Relaxed crystal structures

Cs2ZnZrSe4 (Fddd), relaxed in r2SCAN:
{"group": "Fddd", "origin": 2, "cell": {"a": 6.11, "b": 14.745, "c": 26.13}, "sites": [["Cs", "16g", 0.125, 0.125, 0.4469], ["Zn", "8a", 0.125, 0.125, 0.125], ["Zr", "8b", 0.125, 0.125, 0.625], ["Se", "32h", 0.1201, 0.2786, 0.3218]]}

KZnInSe3 (Cmcm), relaxed in r2SCAN:
{"group": "Cmcm", "cell": {"a": 3.992, "b": 14.587, "c": 10.988}, "sites": [["K", "4c", 0, 0.254, 0.25], ["In", "4a", 0, 0, 0], ["Zn", "4c", 0, 0.5355, 0.25], ["Se", "4c", 0, 0.9343, 0.25], ["Se", "8f", 0, 0.3778, 0.5585]]}

RbPrZnSe3 (Cmcm), relaxed in r2SCAN:
{"group": "Cmcm", "cell": {"a": 4.271, "b": 15.231, "c": 11.382}, "sites": [["Rb", "4c", 0, 0.2561, 0.25], ["Pr", "4a", 0, 0, 0], ["Zn", "4c", 0, 0.5379, 0.25], ["Se", "4c", 0, 0.9396, 0.25], ["Se", "8f", 0, 0.3746, 0.5712]]}
